Relaxed structures from a DFT study of HfCl4 adsorbed on AlN(10-10), with one F on each top Al and one H on each top N

They can include metastable forms and reference structures, such as a clean host or a free molecule. Learned potentials proposed many of the starting structures, and made any amorphous part.

A slab (Al48Cl4F12H12HfN48), relaxed in r2SCAN+rVV10 with the first 60 atoms held:
125
Lattice="10.556 0 0 -4.6852 8.7729 0 0 0 33" pbc="T T F"
F 1.662 0.183 5
F 4.399 1.645 5
F 7.137 3.107 5
F -0.681 4.57 5
F 2.057 6.031 5
F 4.794 7.494 5
H 8.136 1.237 5.637
H 0.318 2.699 5.636
H 3.056 4.161 5.636
H 5.794 5.623 5.637
H -2.025 7.085 5.637
H 0.713 8.548 5.637
Al 1.38 0.71 6.552
N 8.307 0.917 6.597
Al 4.118 2.172 6.552
N 0.489 2.379 6.597
Al 6.856 3.635 6.552
N 3.227 3.841 6.597
Al -0.963 5.097 6.552
N 5.964 5.304 6.597
Al 1.775 6.559 6.552
N -1.854 6.766 6.597
Al 4.513 8.021 6.552
N 0.884 8.228 6.597
Al 6.636 0.751 7.45
Al -1.182 2.213 7.45
Al 1.556 3.675 7.45
Al 4.294 5.137 7.45
Al -3.524 6.599 7.45
Al -0.787 8.061 7.45
N 3.015 0.944 7.467
N 5.753 2.406 7.467
N -2.066 3.868 7.467
N 0.672 5.33 7.467
N 3.41 6.792 7.467
N -4.408 8.254 7.467
N 6.924 0.213 9.236
N -0.894 1.675 9.236
N 1.843 3.137 9.236
N 4.581 4.599 9.236
N -3.237 6.062 9.236
N -0.499 7.524 9.236
Al 0 0 9.25
Al 2.738 1.462 9.25
Al 5.476 2.924 9.25
Al -2.342 4.386 9.25
Al 0.395 5.848 9.25
Al 3.133 7.311 9.25
Al 5.278 0.001 10.14
Al 8.015 1.463 10.14
Al 0.197 2.925 10.14
Al 2.935 4.387 10.14
Al 5.673 5.849 10.14
Al -2.146 7.311 10.14
N 1.646 0.213 10.15
N 4.383 1.675 10.15
N 7.121 3.137 10.151
N -0.697 4.6 10.151
N 2.041 6.062 10.15
N 4.779 7.524 10.15
Al 1.37 0.733 11.941
N 8.291 0.943 11.93
Al 4.106 2.194 11.94
N 0.476 2.407 11.93
Al 6.843 3.654 11.94
N 3.214 3.869 11.93
Al -0.972 5.118 11.94
N 5.949 5.329 11.93
Al 1.764 6.58 11.94
N -1.867 6.792 11.93
Al 4.5 8.042 11.941
N 0.867 8.254 11.93
Al 6.643 0.732 12.829
N 3.017 0.944 12.845
Al -1.171 2.193 12.829
N 5.75 2.408 12.845
Al 1.568 3.659 12.829
N -2.065 3.867 12.837
Al 4.304 5.117 12.83
N 0.672 5.334 12.845
Al -3.514 6.579 12.821
N 3.409 6.79 12.845
Al -0.777 8.041 12.83
N -4.408 8.253 12.839
Al -0.012 0.023 14.625
N 6.911 0.209 14.609
Al 2.728 1.489 14.631
N -0.894 1.673 14.612
Al 5.467 2.939 14.635
N 1.853 3.145 14.609
Al -2.345 4.391 14.625
N 4.591 4.602 14.622
Al 0.388 5.864 14.635
N -3.233 6.053 14.609
Al 3.115 7.334 14.631
N -0.508 7.516 14.622
N 1.663 0.19 15.462
Al 8.023 1.437 15.523
N 4.396 1.649 15.487
Al 0.214 2.904 15.523
N 7.133 3.106 15.466
Al 2.947 4.37 15.533
N -0.678 4.572 15.466
Al 5.679 5.849 15.49
N 2.055 6.036 15.487
Al -2.15 7.305 15.491
N 4.787 7.496 15.462
Al 0.599 8.754 15.533
H 1.463 0.46 16.437
H 4.226 1.966 16.449
H 1.887 6.354 16.449
H 4.674 7.812 16.437
H 7.061 3.379 16.457
H -0.864 4.784 16.458
F 8.246 0.872 17.062
F 0.56 2.406 17.063
F 3.316 3.88 17.077
F 6.048 5.439 17.109
F -2.013 6.769 17.11
F 0.801 8.175 17.077
Cl 8.405 4.025 18.354
Cl 6.189 8.171 18.391
Hf 7.296 6.101 18.933
Cl 5.706 5.229 20.349
Cl -1.651 6.939 20.349

A slab (Al48Cl4F12H12HfN48), relaxed in r2SCAN+rVV10 with the first 60 atoms held:
125
Lattice="10.556 0 0 -4.6852 8.7729 0 0 0 33" pbc="T T F"
F 1.662 0.183 5
F 4.399 1.645 5
F 7.137 3.107 5
F -0.681 4.57 5
F 2.057 6.031 5
F 4.794 7.494 5
H 8.136 1.237 5.637
H 0.318 2.699 5.636
H 3.056 4.161 5.636
H 5.794 5.623 5.637
H -2.025 7.085 5.637
H 0.713 8.548 5.637
Al 1.38 0.71 6.552
N 8.307 0.917 6.597
Al 4.118 2.172 6.552
N 0.489 2.379 6.597
Al 6.856 3.635 6.552
N 3.227 3.841 6.597
Al -0.963 5.097 6.552
N 5.964 5.304 6.597
Al 1.775 6.559 6.552
N -1.854 6.766 6.597
Al 4.513 8.021 6.552
N 0.884 8.228 6.597
Al 6.636 0.751 7.45
Al -1.182 2.213 7.45
Al 1.556 3.675 7.45
Al 4.294 5.137 7.45
Al -3.524 6.599 7.45
Al -0.787 8.061 7.45
N 3.015 0.944 7.467
N 5.753 2.406 7.467
N -2.066 3.868 7.467
N 0.672 5.33 7.467
N 3.41 6.792 7.467
N -4.408 8.254 7.467
N 6.924 0.213 9.236
N -0.894 1.675 9.236
N 1.843 3.137 9.236
N 4.581 4.599 9.236
N -3.237 6.062 9.236
N -0.499 7.524 9.236
Al 0 0 9.25
Al 2.738 1.462 9.25
Al 5.476 2.924 9.25
Al -2.342 4.386 9.25
Al 0.395 5.848 9.25
Al 3.133 7.311 9.25
Al 5.278 0.001 10.14
Al 8.015 1.463 10.14
Al 0.197 2.925 10.14
Al 2.935 4.387 10.14
Al 5.673 5.849 10.14
Al -2.146 7.311 10.14
N 1.646 0.213 10.15
N 4.383 1.675 10.15
N 7.121 3.137 10.151
N -0.697 4.6 10.151
N 2.041 6.062 10.15
N 4.779 7.524 10.15
Al 1.369 0.732 11.94
N 8.294 0.944 11.929
Al 4.105 2.193 11.941
N 0.472 2.405 11.93
Al 6.846 3.657 11.941
N 3.21 3.868 11.93
Al -0.974 5.118 11.941
N 5.952 5.331 11.93
Al 1.763 6.579 11.94
N -1.866 6.794 11.93
Al 4.503 8.042 11.94
N 0.869 8.254 11.929
Al 6.647 0.731 12.821
N 3.013 0.942 12.844
Al -1.172 2.193 12.83
N 5.753 2.404 12.839
Al 1.563 3.656 12.829
N -2.064 3.868 12.845
Al 4.304 5.117 12.829
N 0.669 5.332 12.845
Al -3.513 6.584 12.829
N 3.41 6.792 12.836
Al -0.776 8.042 12.83
N -4.409 8.258 12.845
Al -0.008 0.015 14.635
N 6.928 0.205 14.609
Al 2.72 1.485 14.63
N 9.652 1.668 14.622
Al 5.463 2.947 14.625
N 1.831 3.133 14.608
Al -2.352 4.414 14.631
N 4.582 4.598 14.612
Al 0.387 5.863 14.635
N -3.227 6.07 14.608
Al 3.13 7.316 14.624
N -0.489 7.527 14.621
Al 5.285 0.001 15.491
N 1.66 0.188 15.487
Al 8.011 1.457 15.491
N 4.392 1.648 15.462
Al 0.204 2.905 15.533
N 7.138 3.115 15.462
Al 2.943 4.361 15.522
N -0.684 4.573 15.487
Al 5.69 5.828 15.522
N 2.053 6.03 15.466
Al -2.133 7.295 15.533
N 4.798 7.496 15.466
H 1.492 0.507 16.448
H 4.279 1.965 16.437
H 6.938 3.385 16.437
H -0.855 4.89 16.449
H 1.981 6.303 16.457
H 4.611 7.707 16.457
F 8.148 0.921 17.11
F 0.406 2.327 17.077
F 3.166 3.797 17.062
F 6.035 5.329 17.062
F -1.765 6.805 17.077
F 0.968 8.361 17.109
Cl 5.798 2.323 18.39
Cl 3.326 6.949 18.354
Hf 6.901 0.251 18.934
Cl 0.621 8.15 20.344
Cl 8.508 1.085 20.355

A slab (Al48Cl4F12H12HfN48), relaxed in r2SCAN+rVV10 with the first 60 atoms held:
125
Lattice="10.556 0 0 -4.6852 8.7729 0 0 0 33" pbc="T T F"
F 1.662 0.183 5
F 4.399 1.645 5
F 7.137 3.107 5
F -0.681 4.57 5
F 2.057 6.031 5
F 4.794 7.494 5
H 8.136 1.237 5.637
H 0.318 2.699 5.636
H 3.056 4.161 5.636
H 5.794 5.623 5.637
H -2.025 7.085 5.637
H 0.713 8.548 5.637
Al 1.38 0.71 6.552
N 8.307 0.917 6.597
Al 4.118 2.172 6.552
N 0.489 2.379 6.597
Al 6.856 3.635 6.552
N 3.227 3.841 6.597
Al -0.963 5.097 6.552
N 5.964 5.304 6.597
Al 1.775 6.559 6.552
N -1.854 6.766 6.597
Al 4.513 8.021 6.552
N 0.884 8.228 6.597
Al 6.636 0.751 7.45
Al -1.182 2.213 7.45
Al 1.556 3.675 7.45
Al 4.294 5.137 7.45
Al -3.524 6.599 7.45
Al -0.787 8.061 7.45
N 3.015 0.944 7.467
N 5.753 2.406 7.467
N -2.066 3.868 7.467
N 0.672 5.33 7.467
N 3.41 6.792 7.467
N -4.408 8.254 7.467
N 6.924 0.213 9.236
N -0.894 1.675 9.236
N 1.843 3.137 9.236
N 4.581 4.599 9.236
N -3.237 6.062 9.236
N -0.499 7.524 9.236
Al 0 0 9.25
Al 2.738 1.462 9.25
Al 5.476 2.924 9.25
Al -2.342 4.386 9.25
Al 0.395 5.848 9.25
Al 3.133 7.311 9.25
Al 5.278 0.001 10.14
Al 8.015 1.463 10.14
Al 0.197 2.925 10.14
Al 2.935 4.387 10.14
Al 5.673 5.849 10.14
Al -2.146 7.311 10.14
N 1.646 0.213 10.15
N 4.383 1.675 10.15
N 7.121 3.137 10.151
N -0.697 4.6 10.151
N 2.041 6.062 10.15
N 4.779 7.524 10.15
Al 1.37 0.732 11.941
N 8.294 0.944 11.926
Al 4.106 2.192 11.941
N 0.474 2.406 11.928
Al 6.843 3.656 11.941
N 3.21 3.865 11.925
Al -0.973 5.118 11.942
N 5.953 5.333 11.933
Al 1.762 6.581 11.94
N -1.866 6.792 11.933
Al 4.502 8.042 11.94
N 0.868 8.255 11.929
Al 6.647 0.734 12.824
N 3.016 0.942 12.847
Al -1.173 2.195 12.826
N 5.752 2.408 12.844
Al 1.565 3.656 12.827
N -2.068 3.871 12.844
Al 4.299 5.116 12.817
N 0.671 5.332 12.846
Al -3.508 6.58 12.831
N 3.408 6.791 12.84
Al -0.774 8.043 12.833
N -4.405 8.25 12.84
Al 10.538 0.026 14.622
N 6.92 0.216 14.598
Al 2.727 1.486 14.632
N -0.895 1.676 14.603
Al 5.47 2.937 14.636
N 1.848 3.139 14.605
Al 8.21 4.388 14.637
N 4.58 4.593 14.596
Al 0.386 5.862 14.637
N -3.226 6.058 14.637
Al 3.112 7.337 14.626
N -0.501 7.521 14.624
N 1.649 0.195 15.474
Al 8.03 1.435 15.527
N 4.396 1.646 15.485
Al 0.215 2.892 15.522
N 7.136 3.104 15.485
Al 2.945 4.365 15.522
N -0.676 4.557 15.475
Al 5.658 5.849 15.456
N 2.057 6.033 15.482
Al -2.138 7.317 15.526
N 4.784 7.5 15.453
Al 0.615 8.76 15.529
H 1.455 0.487 16.441
H 4.229 1.967 16.447
H 1.898 6.356 16.445
H 4.685 7.798 16.435
H 7.034 3.37 16.478
H -0.836 4.821 16.454
F 5.849 5.289 17.048
F 8.322 0.883 17.059
F 0.524 2.38 17.068
F 3.271 3.837 17.062
F 0.958 8.238 17.067
Cl -1.7 6.83 17.58
F 6.033 7.594 18.064
Cl 7.683 3.914 18.8
Hf 6.511 6.003 19.076
Cl 4.467 5.404 19.955
Cl -2.935 6.925 20.879
